Relaxed structures from a DFT study of interstitial Cu at the Ga core of the 30° Shockley partial in GaAs (F-43m)

They can include metastable forms and reference structures, such as a clean host or a free molecule. Learned potentials proposed many of the starting structures, and made any amorphous part.

The defect in the dipole's cell (As288CuGa288, charge +2, net moment 1 μB), relaxed in r2SCAN:
577
Lattice="21.4436 -19.6645 0.9696 20.3312 19.6645 -0.8532 0 0 16.0337" pbc="T T T"
As 12.497 9.401 -0.355
Ga 28.723 10.227 -0.28
As 17.196 6.133 -0.179
Ga 26.451 6.949 -0.196
As 19.489 9.397 -0.163
As 26.426 9.395 -0.204
Ga 14.831 10.209 -0.233
Ga 21.803 10.211 -0.156
As 14.857 12.673 -0.211
Ga 24.115 13.481 -0.151
As 21.913 2.853 -0.06
Ga 17.261 3.683 -0.111
Ga 24.212 3.677 -0.083
As 24.151 6.127 -0.142
Ga 19.514 6.944 -0.146
As 21.805 12.665 -0.125
Ga 17.188 13.485 -0.135
As 17.25 15.945 -0.052
As 24.138 15.934 -0.079
Ga 19.585 16.779 -0.025
As 12.972 -0.457 0.145
As 19.733 -0.413 0.076
Ga 15.216 0.414 0.059
Ga 22.034 0.403 0.063
Ga 19.872 -2.863 0.187
Ga 12.991 -2.916 0.289
Ga 26.86 -2.87 0.257
As 29.296 -6.946 0.411
As 31.653 -3.609 0.431
Ga 10.732 -6.301 0.47
Ga 31.626 -6.101 0.509
As 10.76 -3.894 0.476
As 8.395 -7.006 0.598
Ga 6.102 -2.898 0.718
Ga 34.022 -2.873 0.82
As 6.141 -0.426 0.857
Ga 3.904 0.444 0.962
As 41.216 -0.421 1.097
As 34.299 -0.423 1.185
Ga 38.929 0.419 1.155
Ga 32.158 0.671 1.195
As 4.224 2.885 1.2
Ga 6.587 3.684 1.267
As 6.64 6.141 1.372
Ga 34.539 3.794 1.47
As 34.544 6.221 1.522
Ga 8.985 6.921 1.562
Ga 11.33 10.236 1.625
As 11.43 2.807 1.685
As 32.241 3.041 1.705
As 13.692 6.128 1.726
Ga 29.904 7.011 1.695
As 29.895 9.445 1.707
As 9.584 -0.621 1.763
Ga 13.746 3.672 1.802
Ga 27.662 3.697 1.849
As 27.621 6.146 1.801
Ga 16.018 6.943 1.809
As 16.002 9.401 1.785
As 22.96 9.393 1.845
Ga 18.326 10.212 1.838
Ga 25.267 10.208 1.808
As 25.263 12.657 1.835
As 18.434 2.858 1.917
As 25.379 2.857 1.926
Ga 20.742 3.675 1.929
As 20.679 6.126 1.867
Ga 22.987 6.943 1.859
As 18.342 12.669 1.87
Ga 20.662 13.488 1.89
Ga 25.52 0.407 2.047
As 20.712 15.944 1.969
Ga 23.029 16.776 1.954
As 16.281 -0.414 2.119
As 23.225 -0.42 2.073
As 30.162 -0.403 2.067
Ga 11.768 0.395 2.078
Ga 18.578 0.41 2.077
As 18.742 -16.783 2.199
Ga 21.058 -15.951 2.169
As 21.114 -13.497 2.248
As 21.05 -3.682 2.199
Ga 16.413 -2.866 2.221
Ga 23.36 -2.871 2.206
Ga 23.436 -12.681 2.261
Ga 16.522 -12.648 2.301
As 16.513 -10.204 2.331
As 23.456 -10.225 2.292
Ga 18.824 -9.395 2.29
Ga 25.781 -9.416 2.338
As 25.774 -6.956 2.315
As 18.796 -6.946 2.276
Ga 21.108 -6.134 2.263
As 14.121 -3.701 2.309
As 28.065 -3.679 2.301
Ga 14.161 -6.152 2.352
Ga 28.1 -6.144 2.388
Ga 9.558 -3.008 2.407
Ga 30.389 -2.844 2.361
As 30.451 -10.267 2.491
Ga 11.88 -9.43 2.466
As 11.865 -6.992 2.495
As 32.794 -6.949 2.548
Ga 7.234 -6.196 2.615
As 7.252 -3.754 2.668
Ga 7.495 0.414 2.744
Ga 35.135 -6.167 2.753
As 35.187 -3.699 2.833
Ga 37.541 -2.887 2.927
As 2.834 -0.424 2.971
Ga 0.553 0.424 3.027
As 37.733 -0.422 3.134
Ga 35.466 0.466 3.197
As 7.8 2.826 3.26
As 35.628 2.913 3.447
Ga 10.174 3.582 3.612
As 10.167 6.067 3.599
Ga 33.388 6.998 3.553
Ga 31.044 3.812 3.704
As 31.067 6.235 3.688
Ga 12.496 6.922 3.705
As 12.497 9.398 3.656
Ga 28.732 10.238 3.723
As 17.191 6.125 3.83
Ga 26.453 6.959 3.809
As 19.49 9.395 3.845
As 26.431 9.406 3.802
Ga 14.828 10.213 3.777
As 14.849 12.679 3.801
As 14.93 2.853 3.85
As 21.915 2.855 3.943
As 28.809 2.891 3.87
Ga 17.254 3.672 3.901
Ga 24.21 3.681 3.919
As 24.154 6.131 3.862
Ga 19.511 6.941 3.863
Ga 21.806 10.213 3.852
As 21.818 12.669 3.882
Ga 17.181 13.487 3.873
Ga 24.131 13.49 3.856
As 24.183 15.948 3.926
Ga 28.953 0.448 4.016
As 17.236 15.946 3.957
Ga 19.567 16.776 3.984
As 19.766 -0.417 4.073
As 26.679 -0.42 4.082
Ga 15.06 0.41 4.092
Ga 22.055 0.406 4.057
As 22.192 -16.781 4.167
Ga 24.522 -15.951 4.181
Ga 17.613 -15.941 4.221
As 17.581 -3.688 4.222
As 24.542 -3.687 4.233
Ga 19.882 -2.868 4.192
As 12.736 -0.435 4.2
As 17.65 -13.488 4.292
As 24.588 -13.498 4.268
Ga 19.965 -12.672 4.26
Ga 26.921 -12.69 4.335
As 19.974 -10.218 4.291
Ga 15.356 -9.406 4.349
Ga 22.292 -9.406 4.292
As 15.331 -6.96 4.341
As 22.274 -6.951 4.276
Ga 17.636 -6.139 4.282
Ga 24.594 -6.144 4.304
Ga 12.944 -2.883 4.301
Ga 26.86 -2.873 4.269
As 13.052 -10.236 4.435
As 26.952 -10.229 4.357
As 29.293 -6.948 4.421
As 31.642 -3.62 4.431
Ga 29.285 -9.423 4.468
Ga 10.673 -6.136 4.487
Ga 31.624 -6.109 4.519
As 10.64 -3.659 4.5
As 8.385 -6.984 4.605
Ga 6.172 -2.901 4.72
Ga 34.003 -2.887 4.833
As 6.417 -0.438 4.815
Ga 4.093 0.417 4.933
As 41.143 -0.423 5.112
As 34.276 -0.42 5.175
Ga 38.86 0.426 5.173
As 4.254 2.873 5.199
Ga 6.603 3.674 5.26
As 6.651 6.135 5.368
Ga 34.548 3.787 5.49
As 34.538 6.216 5.544
Ga 32.203 0.666 5.617
Ga 8.991 6.921 5.564
Ga 11.331 10.238 5.634
As 11.39 2.784 5.717
As 32.229 3.045 5.692
As 13.68 6.11 5.74
Ga 29.896 7.015 5.706
As 29.892 9.448 5.711
Ga 13.727 3.647 5.82
As 27.611 6.156 5.81
Ga 16.011 6.933 5.817
As 16 9.393 5.79
Ga 18.325 10.208 5.844
Ga 25.266 10.204 5.817
As 25.258 12.651 5.849
As 18.439 2.857 5.923
As 25.362 2.859 5.934
Ga 20.746 3.675 5.935
Ga 27.637 3.711 5.865
As 20.68 6.125 5.874
Ga 22.988 6.941 5.866
As 22.959 9.391 5.853
As 18.344 12.666 5.871
Ga 20.665 13.487 5.892
Ga 23.036 16.782 5.945
Ga 18.593 0.409 6.05
As 20.719 15.944 5.964
As 16.304 -0.421 6.066
As 23.199 -0.423 6.083
As 30.128 -0.417 6.064
Ga 25.483 0.409 6.055
As 18.726 -16.781 6.211
Ga 21.047 -15.948 6.18
As 21.044 -3.685 6.212
Ga 16.414 -2.871 6.214
Ga 23.353 -2.873 6.215
As 21.108 -13.495 6.257
Ga 16.518 -12.652 6.315
Ga 23.43 -12.675 6.271
As 16.509 -10.208 6.346
As 23.454 -10.221 6.3
Ga 18.821 -9.398 6.302
Ga 25.78 -9.414 6.349
As 25.774 -6.955 6.325
As 18.792 -6.948 6.29
Ga 14.165 -6.157 6.346
Ga 21.105 -6.138 6.274
As 14.123 -3.707 6.286
As 28.065 -3.678 6.314
Ga 11.631 0.383 6.274
Ga 11.879 -9.435 6.439
As 11.868 -6.998 6.436
Ga 28.101 -6.145 6.4
Ga 30.401 -2.874 6.38
As 30.453 -10.267 6.498
As 32.792 -6.948 6.56
Ga 7.228 -6.208 6.635
Ga 9.527 -3.007 6.625
As 7.228 -3.77 6.714
Ga 35.129 -6.155 6.767
As 35.171 -3.685 6.855
Ga 37.528 -2.884 6.937
As 2.868 -0.416 6.905
Ga 7.355 0.434 6.944
Ga 0.58 0.425 6.976
As 37.683 -0.418 7.16
As 9.52 -0.615 7.255
Ga 35.401 0.462 7.275
As 7.763 2.852 7.288
As 35.612 2.911 7.476
Ga 10.153 3.6 7.634
As 10.158 6.078 7.61
Ga 33.375 7.017 7.57
Ga 31.035 3.797 7.722
As 31.061 6.227 7.689
Ga 12.492 6.925 7.714
As 12.498 9.399 7.663
Ga 28.722 10.229 7.73
As 17.197 6.132 7.837
Ga 26.447 6.952 7.824
As 26.424 9.398 7.812
Ga 14.831 10.211 7.781
As 14.857 12.676 7.801
As 14.952 2.851 7.857
As 28.791 2.897 7.866
Ga 17.263 3.682 7.905
Ga 24.205 3.678 7.935
As 24.148 6.127 7.873
Ga 19.515 6.943 7.871
As 19.489 9.396 7.853
Ga 21.804 10.21 7.861
As 21.806 12.664 7.891
Ga 17.189 13.486 7.876
Ga 24.116 13.48 7.865
As 24.139 15.933 7.936
Ga 28.905 0.457 8.009
As 21.909 2.853 7.956
As 17.252 15.944 7.952
Ga 19.585 16.78 7.984
As 19.728 -0.415 8.089
As 26.646 -0.423 8.068
Ga 15.218 0.413 8.076
Ga 22.027 0.402 8.071
As 22.2 -16.782 8.163
Ga 24.531 -15.954 8.178
Ga 17.6 -15.944 8.235
As 17.566 -3.683 8.232
As 24.535 -3.691 8.24
Ga 19.869 -2.865 8.202
As 12.973 -0.457 8.162
As 17.646 -13.492 8.305
As 24.592 -13.5 8.267
Ga 19.961 -12.675 8.271
Ga 26.927 -12.7 8.336
As 19.973 -10.222 8.301
Ga 22.29 -9.409 8.302
As 22.273 -6.955 8.285
Ga 17.625 -6.134 8.292
Ga 24.591 -6.147 8.313
Ga 12.991 -2.916 8.306
Ga 26.849 -2.873 8.279
As 13.032 -10.206 8.446
As 26.953 -10.236 8.363
Ga 15.344 -9.4 8.359
As 15.317 -6.952 8.352
As 29.294 -6.95 8.432
Ga 29.286 -9.426 8.476
Ga 10.732 -6.302 8.486
Ga 31.623 -6.103 8.53
As 10.76 -3.894 8.493
As 31.647 -3.614 8.453
As 8.394 -7.004 8.612
Ga 6.102 -2.898 8.734
Ga 34.005 -2.826 8.861
As 6.142 -0.426 8.871
Ga 3.906 0.445 8.973
As 41.214 -0.42 9.093
Ga 38.926 0.421 9.144
As 34.172 -0.37 9.246
As 4.225 2.885 9.216
Ga 6.588 3.684 9.284
As 6.641 6.141 9.388
Ga 34.502 3.773 9.515
As 34.534 6.206 9.548
Ga 8.986 6.921 9.579
Ga 11.331 10.236 9.643
As 11.431 2.807 9.703
As 32.193 3.028 9.688
As 13.692 6.127 9.744
Ga 29.895 7.025 9.705
As 29.89 9.455 9.717
As 9.584 -0.621 9.781
Ga 13.747 3.671 9.82
As 27.615 6.151 9.821
Ga 16.019 6.943 9.825
As 16.003 9.4 9.799
Ga 25.267 10.208 9.827
As 18.435 2.858 9.935
As 25.369 2.859 9.945
Ga 20.744 3.674 9.949
Ga 27.651 3.703 9.889
As 20.679 6.126 9.885
Ga 22.988 6.942 9.878
As 22.96 9.393 9.863
Ga 18.327 10.212 9.853
As 18.342 12.669 9.882
As 25.263 12.658 9.852
Ga 20.662 13.488 9.904
As 30.031 -0.422 9.998
As 20.712 15.944 9.981
Ga 23.029 16.776 9.967
As 16.284 -0.414 10.136
As 23.202 -0.423 10.086
Ga 11.768 0.394 10.095
Ga 18.581 0.41 10.095
Ga 25.487 0.408 10.061
As 18.74 -16.784 10.21
Ga 21.056 -15.952 10.182
As 21.044 -3.686 10.216
Ga 16.414 -2.866 10.238
Ga 23.353 -2.874 10.224
Ga 32.159 0.668 10.25
As 21.113 -13.499 10.263
Ga 16.512 -12.655 10.324
Ga 23.435 -12.683 10.277
As 16.508 -10.21 10.35
As 23.454 -10.228 10.308
Ga 18.819 -9.399 10.307
As 25.768 -6.962 10.333
As 18.793 -6.949 10.293
Ga 21.104 -6.138 10.28
As 14.121 -3.701 10.325
As 28.046 -3.69 10.321
Ga 25.778 -9.42 10.355
Ga 14.161 -6.152 10.369
Ga 28.093 -6.151 10.408
Ga 9.558 -3.008 10.424
Ga 30.363 -2.848 10.37
As 30.452 -10.267 10.509
Ga 11.879 -9.429 10.485
As 11.865 -6.991 10.513
As 32.798 -6.95 10.564
Ga 7.233 -6.196 10.63
As 7.252 -3.753 10.684
Ga 35.139 -6.162 10.765
As 35.198 -3.699 10.84
Ga 7.493 0.413 10.761
Ga 37.555 -2.893 10.936
As 2.836 -0.424 10.979
Ga 0.556 0.425 11.029
As 37.802 -0.437 11.133
Ga 35.532 0.377 11.214
As 7.799 2.825 11.277
As 35.634 2.863 11.455
Ga 10.174 3.581 11.629
As 10.167 6.066 11.616
Ga 33.385 7.001 11.573
Ga 31.046 3.862 11.687
As 31.053 6.273 11.699
Ga 12.495 6.922 11.722
As 12.498 9.397 11.673
Ga 28.73 10.242 11.739
As 17.191 6.126 11.847
Ga 26.454 6.958 11.832
As 26.431 9.406 11.821
Ga 14.83 10.21 11.791
As 14.853 12.674 11.811
As 14.931 2.853 11.868
As 28.825 2.876 11.879
Ga 17.255 3.672 11.918
Ga 24.214 3.68 11.946
As 24.155 6.13 11.882
Ga 19.511 6.942 11.881
As 19.489 9.397 11.862
Ga 21.806 10.214 11.87
As 21.816 12.671 11.899
Ga 17.185 13.482 11.889
Ga 24.13 13.491 11.873
As 24.18 15.949 11.943
Ga 28.888 0.412 11.992
As 21.918 2.856 11.965
As 17.243 15.939 11.971
Ga 19.572 16.774 11.999
As 19.767 -0.417 12.094
As 26.623 -0.426 12.096
Ga 15.062 0.41 12.109
Ga 22.056 0.406 12.082
As 22.191 -16.781 12.179
Ga 24.522 -15.951 12.196
Ga 17.599 -15.949 12.231
As 17.581 -3.688 12.239
Ga 19.882 -2.867 12.211
As 12.737 -0.435 12.217
As 17.65 -13.495 12.308
As 24.589 -13.498 12.284
Ga 19.963 -12.675 12.276
As 19.972 -10.221 12.308
Ga 22.289 -9.409 12.309
As 22.269 -6.955 12.293
Ga 17.636 -6.138 12.299
Ga 24.589 -6.149 12.321
As 24.532 -3.694 12.251
Ga 12.944 -2.882 12.318
Ga 26.846 -2.874 12.288
Ga 26.922 -12.689 12.351
As 26.954 -10.227 12.373
Ga 15.356 -9.403 12.366
As 15.332 -6.958 12.358
As 29.3 -6.943 12.437
As 31.664 -3.598 12.436
As 13.054 -10.232 12.454
Ga 29.288 -9.419 12.485
Ga 10.673 -6.134 12.504
Ga 31.631 -6.089 12.527
As 10.64 -3.657 12.517
As 8.384 -6.981 12.622
Ga 6.17 -2.901 12.737
Ga 32.317 0.646 12.715
Ga 34.049 -2.864 12.847
As 6.412 -0.438 12.832
Ga 4.086 0.417 12.95
As 41.174 -0.426 13.123
As 34.412 -0.442 13.235
Ga 38.902 0.424 13.178
As 4.251 2.873 13.215
Ga 6.601 3.674 13.277
As 6.65 6.135 13.385
Ga 34.587 3.776 13.499
As 32.267 3.073 13.637
As 34.551 6.21 13.554
Ga 8.99 6.922 13.58
Ga 11.33 10.242 13.648
As 11.389 2.784 13.734
Ga 29.889 7.03 13.718
As 29.89 9.459 13.73
Ga 13.726 3.647 13.837
As 13.68 6.11 13.756
As 27.616 6.144 13.829
Ga 16.01 6.934 13.834
As 15.999 9.394 13.808
Ga 25.266 10.205 13.835
As 18.44 2.858 13.941
Ga 27.668 3.692 13.88
As 20.681 6.126 13.892
Ga 22.989 6.941 13.885
As 22.959 9.392 13.871
Ga 18.325 10.208 13.863
As 18.343 12.666 13.892
As 25.257 12.652 13.867
Ga 20.663 13.488 13.911
As 30.173 -0.424 13.971
As 25.379 2.86 13.957
Ga 20.747 3.675 13.955
As 20.716 15.945 13.985
Ga 23.034 16.783 13.965
As 16.306 -0.42 14.085
As 23.202 -0.421 14.111
Ga 18.596 0.41 14.071
Ga 25.488 0.409 14.089
As 18.73 -16.781 14.22
Ga 21.047 -15.948 14.194
As 21.045 -3.684 14.231
Ga 16.415 -2.87 14.231
Ga 23.354 -2.872 14.236
As 21.111 -13.495 14.273
Ga 23.432 -12.675 14.287
Ga 16.523 -12.648 14.328
As 23.455 -10.22 14.317
Ga 18.824 -9.395 14.318
As 25.776 -6.953 14.34
As 18.794 -6.946 14.307
Ga 21.106 -6.136 14.292
As 14.123 -3.705 14.303
As 28.074 -3.671 14.324
Ga 11.629 0.383 14.291
As 16.514 -10.204 14.362
Ga 25.782 -9.412 14.365
Ga 14.166 -6.155 14.363
Ga 28.103 -6.137 14.412
Ga 30.415 -2.861 14.384
As 30.453 -10.266 14.514
Ga 11.879 -9.431 14.455
As 11.868 -6.994 14.452
As 32.794 -6.943 14.571
Ga 9.525 -3.007 14.642
Ga 7.228 -6.209 14.654
As 7.226 -3.771 14.732
Ga 35.138 -6.17 14.78
As 35.196 -3.709 14.861
As 2.867 -0.415 14.929
Ga 37.548 -2.889 14.955
Ga 0.578 0.425 15.003
Ga 7.351 0.434 14.962
Cu 31.524 1.235 14.962
As 37.771 -0.429 15.174
As 9.518 -0.614 15.271
Ga 35.505 0.428 15.266
As 7.761 2.852 15.305
As 35.636 2.887 15.485
As 10.158 6.078 15.627
Ga 33.388 7.024 15.573
Ga 10.151 3.6 15.651
Ga 31.086 3.832 15.746
As 31.069 6.254 15.697
Ga 12.491 6.926 15.73
As 14.951 2.851 15.874
As 28.838 2.873 15.885
Ga 28.986 0.399 16.034
As 26.685 -0.42 16.091
As 22.197 -16.781 16.181
Ga 24.529 -15.954 16.196
Ga 17.611 -15.945 16.25
As 17.567 -3.68 16.25
As 17.652 -13.492 16.318
As 24.592 -13.5 16.284
Ga 19.966 -12.673 16.287
As 19.977 -10.22 16.317
Ga 22.293 -9.406 16.319
As 22.276 -6.952 16.302
Ga 17.627 -6.132 16.309
Ga 24.596 -6.144 16.328
As 24.544 -3.689 16.257
Ga 26.927 -12.699 16.353
As 26.954 -10.234 16.38
Ga 15.349 -9.395 16.374
As 15.319 -6.948 16.369
As 13.037 -10.199 16.459
Ga 29.287 -9.424 16.492
